Relaxed point defects in ZrSiO4 (I41/amd)

Each is one defect in a periodic cell, named by the atoms that it adds and removes. Nearby atoms may have rearranged, and its site needn't be the most stable one. Unless it was free, the lattice is the bulk crystal's, which may come from another functional.

One interstitial Se atom (O64SeSi16Zr16, charge -2), loosely relaxed in r2SCAN:
97
Lattice="6.6236 -6.6236 5.9887 6.6236 6.6236 5.9887 -6.6236 -6.6236 5.9887" pbc="T T T"
O 0.621 0.615 0.993
O 1.197 -1.638 2.676
O -1.214 -2.329 2.766
Si -0.05 -1.726 3.74
Zr 3.344 1.621 3.732
O 3.329 -2.882 4.145
O 3.315 -0.462 4.163
O -0.039 -0.482 4.829
O 0.111 -2.885 4.891
Zr 0.035 -4.956 5.232
Si 3.314 -1.681 5.237
O 2.108 -4.878 5.574
O -4.407 -4.849 5.553
O 4.52 -5.056 5.66
O -2.028 -4.966 5.656
O 2.121 1.613 5.662
O 4.557 1.631 5.666
O 2.113 -1.671 6.327
O 4.537 -1.678 6.306
Si -3.27 -4.976 6.704
Si 3.262 -5.039 6.724
Zr 6.615 -1.652 6.738
Zr 0.004 -1.65 6.721
Si 3.333 1.61 6.732
Zr 6.616 5.008 6.768
O 6.636 -3.704 7.123
O 6.723 2.851 7.096
O -0.016 -6.175 7.166
O 0.038 -3.74 7.183
O 6.645 0.432 7.156
O 2.692 -6.212 7.697
O -3.256 -6.21 7.767
O -3.289 -3.775 7.797
O 3.357 -3.8 7.793
O 3.348 0.386 7.799
O 3.283 2.814 7.812
Zr -3.327 -8.299 8.21
Zr 3.3 -8.32 8.228
Si 0.039 -4.962 8.245
Si 6.7 -4.915 8.227
Zr 3.322 -1.696 8.241
Si 6.654 1.671 8.211
Se 5.149 -6.489 8.273
O 1.184 -8.335 8.643
O -1.243 -8.265 8.66
O -1.227 -1.665 8.65
O 7.842 -1.666 8.663
O 1.223 -1.64 8.667
O 5.41 -1.62 8.691
O -1.199 -4.978 9.3
O 7.918 -4.985 9.327
O 5.441 1.605 9.29
O 7.878 1.674 9.272
O 1.223 -4.894 9.356
O 5.62 -4.346 9.472
Si -0.018 -8.283 9.726
Zr 3.375 -5 9.696
Si -0.009 -1.653 9.729
Zr 9.966 1.632 9.734
Zr 3.356 1.655 9.707
Si 6.642 -1.641 9.755
O 3.247 -9.513 10.143
O 3.293 -2.887 10.141
O 9.922 -2.917 10.113
O 3.131 -7.086 10.193
O 9.918 -0.482 10.171
O 3.305 -0.447 10.168
O -0.019 -9.497 10.793
O 0.003 -7.06 10.794
O 0 -2.867 10.795
O -0.041 -0.438 10.807
O 6.655 -0.396 10.8
O 6.773 -2.774 10.912
Zr 0.087 -11.586 11.237
Si 3.257 -8.31 11.227
Zr 0.046 -4.949 11.22
Zr 6.656 -4.903 11.211
Si 3.313 -1.68 11.224
Si 9.932 -1.73 11.218
O 4.558 -5.04 11.636
O 2.125 -4.987 11.652
O 2.075 -8.329 12.337
O 4.508 -8.317 12.272
O 11.159 -1.832 12.255
O 2.102 -1.704 12.303
O 4.548 -1.684 12.277
O 8.732 -1.748 12.304
Si 3.343 -5.002 12.714
Zr 6.649 -1.635 12.738
O 6.634 -6.205 13.152
O 6.615 -3.758 13.154
O 3.326 -6.219 13.794
O 3.36 -3.774 13.779
Zr 3.307 -8.309 14.217
Si 6.631 -4.986 14.216
O 5.413 -4.983 15.286
O 7.856 -5 15.281

One interstitial Se atom (O64SeSi16Zr16), loosely relaxed in r2SCAN:
97
Lattice="6.6236 -6.6236 5.9887 6.6236 6.6236 5.9887 -6.6236 -6.6236 5.9887" pbc="T T T"
Se 1.269 0.301 1.285
O 1.254 -2.027 2.737
O -1.182 -1.699 2.652
Si 0.025 -1.74 3.747
Zr 3.284 1.686 3.789
O 3.247 -0.44 4.095
O 3.363 -2.879 4.166
O 0.051 -0.454 4.749
O -0.052 -2.902 4.874
Zr 0.046 -4.985 5.231
Si 3.306 -1.638 5.214
O -4.373 -4.586 5.53
O -1.993 -4.925 5.635
O 4.49 -4.879 5.598
O 2.093 -4.976 5.664
O 2.096 1.629 5.689
O 4.521 1.621 5.654
O 2.092 -1.661 6.294
O 4.528 -1.603 6.286
Si 3.321 -4.954 6.725
Si -3.218 -4.817 6.654
Zr -0.002 -1.674 6.733
Zr 6.623 -1.667 6.72
Si 3.317 1.636 6.749
Zr 6.562 4.801 6.717
O 6.589 2.782 7.121
O 0.005 -6.203 7.162
O 5.944 -6.086 7.178
O 0.006 -3.757 7.19
O 6.578 -3.707 7.168
O 6.649 0.389 7.156
O -3.284 -6.192 7.618
O 3.296 -6.177 7.798
O 3.317 -3.74 7.794
O 3.325 0.422 7.822
O 3.316 2.865 7.804
O -3.256 -3.747 7.854
Zr -3.297 -8.42 8.22
Zr 3.323 -8.269 8.233
Si -0.018 -4.989 8.237
Zr 3.309 -1.657 8.23
Si 6.642 1.599 8.232
Si 6.55 -4.862 8.311
O -1.222 -8.294 8.657
O 1.227 -8.301 8.663
O -1.228 -1.663 8.651
O 1.219 -1.671 8.668
O 7.843 -1.68 8.673
O 5.401 -1.646 8.66
O -1.258 -5.029 9.29
O 1.197 -4.985 9.315
O 5.425 1.623 9.29
O 7.866 1.632 9.292
O 5.364 -4.888 9.402
O 7.767 -4.7 9.453
Si 0.003 -8.311 9.724
Zr 3.29 -4.966 9.734
Si -0.014 -1.679 9.727
Si 6.615 -1.66 9.741
Zr 9.953 1.64 9.74
Zr 3.339 1.687 9.712
O 3.407 -9.441 10.085
O 3.365 -2.883 10.1
O 3.309 -7.037 10.154
O 9.93 -2.882 10.17
O 3.266 -0.431 10.233
O 9.942 -0.448 10.172
O -0.017 -9.525 10.793
O 0.004 -7.086 10.788
O -0.052 -2.929 10.771
O -0.035 -0.488 10.828
O 6.633 -0.43 10.797
O 6.576 -2.843 10.857
Zr -0.014 -11.6 11.242
Si 3.324 -8.27 11.211
Zr -0.005 -5.019 11.208
Si 3.329 -1.719 11.225
Si 9.913 -1.667 11.238
Zr 6.605 -4.958 11.264
O 2.08 -4.976 11.663
O 4.518 -4.996 11.671
O 2.097 -8.302 12.279
O 4.529 -8.279 12.299
O 2.139 -1.995 12.285
O 4.544 -1.687 12.306
O 8.698 -1.651 12.304
O 11.122 -1.728 12.31
Si 3.304 -5.012 12.728
Zr 6.62 -1.665 12.727
O 6.629 -6.215 13.144
O 6.632 -3.77 13.179
O 3.285 -6.228 13.796
O 3.384 -3.824 13.835
Zr 3.308 -8.272 14.226
Si 6.64 -5.008 14.233
O 5.42 -5.028 15.304
O 7.858 -5.022 15.301

One interstitial Se atom (O64SeSi16Zr16, charge +2), loosely relaxed in r2SCAN:
97
Lattice="6.6236 -6.6236 5.9887 6.6236 6.6236 5.9887 -6.6236 -6.6236 5.9887" pbc="T T T"
Se 1.452 0.248 1.331
O -1.192 -1.722 2.642
O 1.244 -1.459 2.637
Si -0.013 -1.591 3.742
Zr 3.317 1.686 3.823
O 3.318 -0.433 4.112
O 3.311 -2.873 4.156
O 0.097 -2.83 4.772
O -0.048 -0.368 4.793
Zr 0.037 -4.923 5.213
Si 3.314 -1.631 5.223
O 4.489 -4.941 5.628
O -2.068 -4.839 5.573
O 2.083 -4.986 5.655
O 2.104 1.635 5.677
O 4.538 1.659 5.672
O -4.565 -5.058 5.868
O 2.095 -1.616 6.296
O 4.543 -1.639 6.286
Si 3.289 -4.97 6.737
Si -3.132 -4.891 6.737
Zr 0.008 -1.615 6.733
Zr 6.63 -1.603 6.735
Si 3.318 1.645 6.748
Zr 6.558 4.833 6.651
O -0.035 -6.146 7.144
O 6.59 -3.688 7.134
O 6.629 0.444 7.149
O 6.649 2.856 7.137
O -0.015 -3.711 7.152
O 6.196 -6.07 7.282
O -3.076 -6.268 7.659
O 3.328 -6.186 7.81
O 3.287 -3.743 7.78
O 3.329 0.433 7.83
O 3.309 2.867 7.813
O -3.261 -3.777 7.865
Zr -3.157 -8.457 8.223
Zr 3.319 -8.283 8.247
Si -0.02 -4.933 8.223
Zr 3.32 -1.676 8.223
Si 6.633 1.648 8.222
Si 6.506 -4.742 8.345
O -1.17 -8.281 8.66
O 1.255 -8.228 8.654
O -1.218 -1.598 8.66
O 1.23 -1.62 8.66
O 5.411 -1.623 8.658
O 7.848 -1.642 8.663
O -1.239 -4.961 9.305
O 1.199 -4.949 9.295
O 5.41 1.67 9.275
O 7.85 1.674 9.289
O 5.322 -4.786 9.404
O 7.746 -4.751 9.425
Si 0.051 -8.246 9.726
Zr 3.273 -4.984 9.745
Si 0.005 -1.608 9.72
Si 6.628 -1.609 9.738
Zr 3.344 1.625 9.679
Zr 9.911 1.62 9.726
O 3.352 -2.895 10.083
O 3.256 -9.544 10.168
O 3.351 -7.089 10.154
O 9.932 -2.873 10.168
O 3.296 -0.444 10.243
O 9.944 -0.44 10.163
O 0.029 -9.474 10.782
O 0.017 -7.039 10.798
O -0.032 -2.865 10.764
O 6.633 -2.801 10.844
O 0.007 -0.413 10.844
O 6.635 -0.376 10.792
Zr -0.134 -11.491 11.158
Si 3.317 -8.309 11.228
Zr 0.009 -4.974 11.2
Si 3.359 -1.752 11.224
Si 9.924 -1.655 11.231
Zr 6.594 -4.893 11.289
O 2.081 -4.996 11.651
O 4.518 -4.981 11.685
O 2.099 -8.302 12.305
O 4.543 -8.33 12.294
O 2.19 -2.018 12.312
O 4.593 -1.739 12.288
O 11.143 -1.684 12.298
O 8.725 -1.633 12.311
Si 3.296 -5.021 12.727
Zr 6.657 -1.61 12.715
O 6.646 -6.163 13.168
O 6.666 -3.713 13.18
O 3.284 -6.231 13.802
O 3.343 -3.835 13.844
Zr 3.32 -8.275 14.222
Si 6.653 -4.946 14.231
O 5.408 -4.942 15.289
O 7.841 -4.957 15.352

One interstitial Se atom (O64SeSi16Zr16, charge +4), loosely relaxed in r2SCAN:
97
Lattice="6.6236 -6.6236 5.9887 6.6236 6.6236 5.9887 -6.6236 -6.6236 5.9887" pbc="T T T"
O 1.214 -1.711 2.627
O -1.201 -1.869 2.658
Si 0.056 -1.793 3.746
Zr 3.352 1.605 3.738
O 3.254 -2.913 4.149
O 3.307 -0.47 4.152
O -0.013 -0.485 4.745
O 0.064 -2.942 4.852
Si 3.284 -1.692 5.219
Zr 0.004 -4.986 5.263
O -4.542 -5.052 5.675
O 2.11 -5.105 5.7
O -2.09 -4.974 5.675
O 4.577 -4.847 5.653
O 2.118 1.605 5.687
O 4.557 1.592 5.675
O 4.508 -1.722 6.287
O 2.069 -1.644 6.297
Zr 6.599 -1.628 6.608
Si -3.32 -5.002 6.744
Si 3.349 -4.878 6.683
Si 3.345 1.587 6.743
Zr 6.669 4.784 6.661
Zr 0.004 -1.713 6.754
O 6.418 -6.274 7.127
O 6.787 -3.67 7.121
O 6.632 2.784 7.14
O -0.025 -6.21 7.176
O 0.018 -3.774 7.174
O 6.692 0.373 7.182
O -3.282 -6.22 7.817
O 3.701 -6.165 7.78
O -3.357 -3.772 7.807
O 3.158 -3.768 7.826
O 3.322 0.394 7.823
O 3.331 2.804 7.819
Zr 3.262 -8.467 8.216
Zr -3.312 -8.312 8.234
Si -0.025 -4.987 8.237
Zr 3.268 -1.644 8.206
Si 6.648 1.593 8.252
Se 5.47 -6.204 8.486
O -1.215 -8.31 8.634
O 1.222 -8.254 8.644
O 5.375 -1.567 8.613
Si 6.989 -3.721 8.73
O 7.75 -2.038 8.676
O -1.212 -1.692 8.653
O 1.213 -1.657 8.652
O 5.384 -4.523 8.99
O 1.204 -5.058 9.304
O -1.218 -4.963 9.321
O 7.836 -4.938 9.347
O 5.428 1.6 9.322
O 7.864 1.61 9.321
Si -0.008 -8.291 9.703
Si 0.006 -1.661 9.73
Si 6.523 -1.561 9.725
Zr 9.957 1.624 9.705
Zr 3.148 -4.859 9.818
Zr 3.332 1.616 9.763
O 3.381 -7.049 10.084
O 9.912 -0.489 10.128
O 3.268 -9.506 10.153
O 3.304 -2.859 10.154
O 9.94 -2.927 10.153
O 3.326 -0.444 10.154
O 6.553 -3.051 10.439
O 0.018 -9.506 10.761
O -0.03 -7.07 10.768
O 0.042 -2.921 10.774
O 0.005 -0.465 10.822
O 6.678 -0.486 10.856
Zr 0.038 -11.571 11.201
Si 3.324 -8.257 11.205
Zr -0.021 -5.015 11.235
Si 9.937 -1.702 11.216
Si 3.336 -1.642 11.233
Zr 6.706 -5.083 11.349
O 4.556 -4.996 11.584
O 2.103 -4.965 11.664
O 4.553 -8.307 12.277
O 2.108 -8.211 12.288
O 2.119 -1.669 12.302
O 4.588 -1.699 12.258
O 8.708 -1.713 12.304
O 11.151 -1.718 12.304
Si 3.363 -4.998 12.715
Zr 6.619 -1.632 12.791
O 6.658 -3.769 13.107
O 6.642 -6.208 13.159
O 3.348 -6.219 13.783
O 3.362 -3.778 13.779
Zr 3.378 -8.313 14.202
Si 6.646 -4.971 14.231
O 5.426 -4.981 15.29
O 7.865 -4.961 15.294

One interstitial Se atom (O64SeSi16Zr16, charge -1, atomic moments summing to 0.8 μB), loosely relaxed in r2SCAN:
97
Lattice="6.6236 -6.6236 5.9887 6.6236 6.6236 5.9887 -6.6236 -6.6236 5.9887" pbc="T T T"
O 0.724 0.563 1.151
O -1.195 -2.104 2.737
O 1.22 -1.67 2.659
Si 0.009 -1.745 3.744
Zr 3.313 1.662 3.731
O 3.252 -2.803 4.099
O 3.327 -0.404 4.157
O -0.052 -0.457 4.746
O 0.104 -2.895 4.885
Zr -0.007 -4.974 5.237
Si 3.318 -1.631 5.22
O 4.403 -4.618 5.526
O 2.043 -4.904 5.609
O -4.473 -4.85 5.577
O -2.072 -4.95 5.66
O 2.103 1.647 5.672
O 4.537 1.659 5.666
O 2.111 -1.623 6.306
O 4.547 -1.642 6.285
Si -3.311 -4.945 6.712
Si 3.246 -4.868 6.697
Zr 0.019 -1.657 6.728
Zr 6.635 -1.669 6.72
Si 3.317 1.652 6.736
Zr 6.692 4.869 6.717
O 6.696 2.802 7.113
O -0.006 -6.181 7.174
O 0.011 -3.74 7.186
O 6.618 -3.724 7.161
O 6.604 0.4 7.155
Se 5.142 -6.425 7.364
O -3.268 -6.17 7.782
O 2.843 -6.062 7.806
O -3.327 -3.733 7.785
O 3.325 -3.697 7.822
O 3.342 0.429 7.802
O 3.245 2.839 7.841
Zr -3.301 -8.259 8.22
Zr 3.353 -8.323 8.222
Si 0.005 -4.962 8.247
Zr 3.335 -1.631 8.233
Si 6.625 1.621 8.223
Si 6.668 -4.938 8.263
O 1.239 -1.635 8.647
O 7.855 -1.638 8.645
O -1.206 -8.287 8.661
O 1.24 -8.294 8.655
O -1.206 -1.671 8.666
O 5.419 -1.654 8.678
O -1.227 -4.965 9.305
O 5.406 1.64 9.293
O 7.841 1.635 9.286
O 1.192 -4.917 9.357
O 7.862 -4.915 9.377
O 5.482 -4.695 9.444
Si 0.021 -8.295 9.722
Zr 3.306 -4.926 9.746
Si 0.026 -1.658 9.725
Si 6.651 -1.647 9.738
Zr 3.313 1.68 9.724
Zr 9.929 1.698 9.725
O 3.288 -9.475 10.148
O 3.406 -7.042 10.116
O 9.857 -2.882 10.077
O 3.321 -2.856 10.158
O 3.328 -0.42 10.167
O 10.015 -0.441 10.215
O 0.029 -9.51 10.793
O 0.015 -7.068 10.785
O 0.069 -2.89 10.78
O 0.025 -0.451 10.811
O 6.65 -0.418 10.798
O 6.705 -2.826 10.854
Zr 0.023 -11.596 11.244
Si 3.336 -8.252 11.21
Zr -0.001 -4.983 11.217
Zr 6.63 -4.944 11.235
Si 9.956 -1.73 11.212
Si 3.356 -1.644 11.229
O 2.11 -4.997 11.643
O 4.537 -4.968 11.674
O 11.154 -2.082 12.23
O 4.548 -8.29 12.292
O 2.108 -8.225 12.274
O 2.148 -1.693 12.303
O 4.579 -1.643 12.289
O 8.751 -1.644 12.302
Si 3.317 -4.975 12.733
Zr 6.665 -1.647 12.734
O 6.626 -6.2 13.138
O 6.632 -3.751 13.167
O 3.313 -6.193 13.804
O 3.316 -3.745 13.79
Zr 3.326 -8.27 14.214
Si 6.621 -4.987 14.221
O 5.403 -4.998 15.287
O 7.835 -5.007 15.298

One interstitial Se atom (O64SeSi16Zr16, charge +1, atomic moments summing to 0.8 μB), loosely relaxed in r2SCAN:
97
Lattice="6.6236 -6.6236 5.9887 6.6236 6.6236 5.9887 -6.6236 -6.6236 5.9887" pbc="T T T"
Se 1.366 0.322 1.29
O -1.206 -1.752 2.672
O 1.243 -1.797 2.706
Si -0.002 -1.683 3.758
Zr 3.309 1.697 3.804
O 3.28 -0.426 4.095
O 3.35 -2.87 4.169
O -0.01 -0.409 4.765
O 0.02 -2.868 4.856
Zr 0.061 -4.951 5.231
Si 3.312 -1.622 5.217
O 4.526 -4.933 5.628
O -1.991 -4.849 5.612
O -4.414 -4.743 5.598
O 2.113 -4.973 5.66
O 2.1 1.64 5.681
O 4.529 1.648 5.664
O 2.096 -1.62 6.295
O 4.538 -1.603 6.284
Si 3.327 -4.955 6.734
Si -3.169 -4.821 6.675
Zr 0.007 -1.641 6.742
Zr 6.627 -1.628 6.73
Si 3.316 1.651 6.75
Zr 6.574 4.83 6.716
O 6.572 -3.714 7.13
O 6.623 2.823 7.131
O -0.002 -6.164 7.155
O 0.016 -3.721 7.187
O 6.646 0.422 7.158
O 6.072 -6.147 7.347
O -3.186 -6.208 7.608
O 3.324 -6.168 7.815
O 3.312 -3.727 7.781
O 3.329 0.439 7.829
O 3.311 2.878 7.807
O -3.261 -3.747 7.86
Zr -3.238 -8.421 8.215
Zr 3.323 -8.267 8.244
Si -0.011 -4.953 8.236
Zr 3.318 -1.653 8.228
Si 6.644 1.63 8.232
Si 6.517 -4.796 8.329
O -1.201 -8.265 8.655
O 1.239 -8.247 8.657
O 7.849 -1.664 8.663
O -1.218 -1.614 8.669
O 1.228 -1.622 8.673
O 5.412 -1.634 8.658
O -1.246 -4.986 9.297
O 1.2 -4.959 9.316
O 5.427 1.653 9.29
O 7.867 1.669 9.294
O 5.34 -4.779 9.412
O 7.755 -4.755 9.43
Si 0.022 -8.252 9.718
Zr 3.282 -4.958 9.743
Si 0.002 -1.624 9.737
Si 6.629 -1.631 9.739
Zr 9.939 1.64 9.741
Zr 3.352 1.674 9.701
O 3.33 -9.472 10.125
O 3.354 -2.873 10.09
O 3.336 -7.043 10.161
O 9.933 -2.87 10.175
O 3.293 -0.423 10.24
O 9.948 -0.436 10.167
O 0.005 -9.48 10.776
O 0.01 -7.047 10.798
O -0.037 -2.876 10.781
O 6.624 -2.819 10.848
O -0.001 -0.423 10.849
O 6.641 -0.398 10.792
Zr -0.047 -11.513 11.156
Si 3.322 -8.272 11.223
Zr 0.002 -4.979 11.21
Si 3.347 -1.722 11.225
Si 9.929 -1.65 11.24
Zr 6.596 -4.922 11.274
O 2.081 -4.973 11.664
O 4.517 -4.977 11.681
O 2.098 -8.29 12.293
O 4.535 -8.294 12.305
O 2.165 -1.992 12.295
O 4.573 -1.708 12.295
O 11.143 -1.689 12.309
O 8.719 -1.628 12.31
Si 3.301 -5.003 12.733
Zr 6.644 -1.628 12.717
O 6.629 -6.179 13.15
O 6.646 -3.73 13.171
O 3.289 -6.216 13.805
O 3.365 -3.817 13.845
Zr 3.317 -8.263 14.231
Si 6.644 -4.964 14.219
O 5.419 -4.967 15.294
O 7.848 -4.972 15.307

One interstitial Se atom (O64SeSi16Zr16, charge +3, atomic moments summing to 0.8 μB), loosely relaxed in r2SCAN:
97
Lattice="6.6236 -6.6236 5.9887 6.6236 6.6236 5.9887 -6.6236 -6.6236 5.9887" pbc="T T T"
O 1.244 -1.729 2.639
O -1.17 -1.86 2.663
Si 0.08 -1.774 3.752
Zr 3.362 1.607 3.756
O 3.315 -2.91 4.143
O 3.303 -0.47 4.153
O 0.055 -2.935 4.848
O 0.033 -0.502 4.805
Zr -0.01 -4.97 5.247
Si 3.301 -1.693 5.218
O 2.074 -4.97 5.617
O -4.55 -5.031 5.666
O -2.102 -4.978 5.67
O 4.538 -4.998 5.717
O 2.114 1.615 5.702
O 4.556 1.596 5.68
O 2.087 -1.67 6.297
O 4.524 -1.692 6.286
Zr 6.601 -1.627 6.606
Si -3.331 -5.002 6.74
Si 3.253 -4.964 6.713
Zr 0.015 -1.704 6.749
Zr 6.682 4.793 6.65
Si 3.343 1.613 6.756
O 6.619 -6.283 7.113
O 6.771 -3.667 7.123
O 6.627 2.789 7.125
O 0.002 -6.211 7.173
O -0.006 -3.771 7.169
O 6.679 0.372 7.175
O -3.295 -6.222 7.81
O 3.146 -6.201 7.785
O -3.346 -3.77 7.805
O 3.231 -3.76 7.803
O 3.32 0.406 7.825
O 3.336 2.839 7.817
Zr 3.265 -8.372 8.218
Zr -3.299 -8.315 8.218
Si -0.025 -4.986 8.23
Zr 3.281 -1.658 8.208
Si 6.634 1.6 8.236
Se 5.625 -6.231 8.48
O -1.214 -8.299 8.625
O 1.214 -8.302 8.642
O -1.208 -1.676 8.65
O 1.219 -1.672 8.645
O 5.389 -1.582 8.626
Si 7.001 -3.713 8.728
O 7.752 -2.052 8.692
O 5.485 -4.529 9.088
O -1.223 -4.988 9.311
O 1.178 -4.983 9.325
O 5.418 1.61 9.31
O 7.856 1.62 9.288
O 7.9 -4.869 9.37
Si -0.011 -8.308 9.7
Zr 3.168 -4.921 9.733
Si 0.011 -1.663 9.72
Si 6.529 -1.558 9.746
Zr 9.936 1.627 9.711
Zr 3.315 1.628 9.751
O 3.397 -7.062 10.11
O 3.314 -2.886 10.134
O 3.324 -0.453 10.15
O 9.875 -0.487 10.125
O 3.278 -9.503 10.15
O 9.996 -2.918 10.158
O 6.576 -2.995 10.538
O -0.017 -9.516 10.769
O -0.006 -7.077 10.757
O 0.016 -2.914 10.772
O 0.021 -0.467 10.807
O 6.685 -0.451 10.842
Zr 0.003 -11.591 11.228
Si 3.33 -8.273 11.216
Zr -0.011 -5.011 11.225
Si 3.342 -1.67 11.212
Si 9.941 -1.693 11.221
Zr 6.692 -5.057 11.345
O 2.105 -4.988 11.638
O 4.557 -5.013 11.575
O 4.59 -1.696 12.248
O 4.556 -8.316 12.288
O 2.109 -8.23 12.295
O 8.696 -1.757 12.278
O 2.127 -1.697 12.287
O 11.153 -1.646 12.316
Si 3.356 -5.007 12.695
Zr 6.633 -1.643 12.771
O 6.63 -3.775 13.121
O 6.63 -6.204 13.167
O 3.341 -6.224 13.775
O 3.361 -3.784 13.763
Zr 3.386 -8.313 14.208
Si 6.628 -4.975 14.244
O 5.411 -4.986 15.311
O 7.849 -4.961 15.301
